Monoclinic Sr2Ca4P3At3 from first principles

Sr2Ca4P3At3 was modelled from Sr2PAt (R-3m; itself a constructed crystal) by replacing 66.7% of the Sr by Ca in an ordered pattern.

The geometry is from r2SCAN (our DFT code, 620 eV cutoff) under symmetry constraints. Single-point runs followed with the hybrid HSE06 (our DFT code). Values from PBEsol (our DFT code) follow a separate relaxation.

Computing times, on virtual CPUs of a shared AMD EPYC server
Method | k-points | One run
r2SCAN (our DFT code) | 4×4×3 | 67 s on 2 CPUs
PBEsol (our DFT code) | 4×4×3 | 87 s on 1 CPU
r2SCAN+D3(BJ) (our DFT code) | 4×4×3 | 74 s on 1 CPU
TASK (VASP) | 4×4×3 | not given
HSE03 (our DFT code) | 2×2×2 | 77 s on 2 CPUs
HSE06 (our DFT code) | 2×2×2 | 70 s on 2 CPUs
One run is the wall time to compute the 12-atom cell from scratch, at fixed geometry with those k-points, plus any analysis of its bands, orbitals and charges, which differs between methods.

The formation energy's elemental references include orthorhombic P. Spin-orbit coupling splits the 6p bands of At by 2 eV or more, so the gaps, masses and densities of states of a method without it are rough.

data_Sr2Ca4P3At3
_symmetry_space_group_name_H-M 'C2/m'
_symmetry_Int_Tables_number 12
_cell_length_a 7.643
_cell_length_b 13.233
_cell_length_c 8.187
_cell_angle_alpha 90
_cell_angle_beta 108.57
_cell_angle_gamma 90
loop_
_atom_site_label
_atom_site_fract_x
_atom_site_fract_y
_atom_site_fract_z
P1 0 0.1716 0
P2 0 0.5 0
Ca1 0.2276 0.3343 0.1768
Sr1 0.2334 0 0.1998
At1 0 0.3249 0.5
At2 0 0 0.5

Property | r2SCAN | HSE06 | PBEsol
Band gap (eV) | 2.08 | 2.48 | 1.57
Formation energy (eV/atom) | −1.650 | n/a | −1.412
Volume per atom (Å³) | 32.71 | n/a | 31.35
Mean static permittivity | 11.9 | n/a | 12.9
Bulk modulus (GPa) | n/a | n/a | 34

In r2SCAN the gap is indirect; the valence edge is mainly P p; the conduction edge is mainly Ca d and Sr d.

At 0 K, r2SCAN finds no imaginary vibration at the zone centre. Its r2SCAN energy of mixing from Sr2PAt and Ca2PAt in the R-3m structure is +7 meV/atom.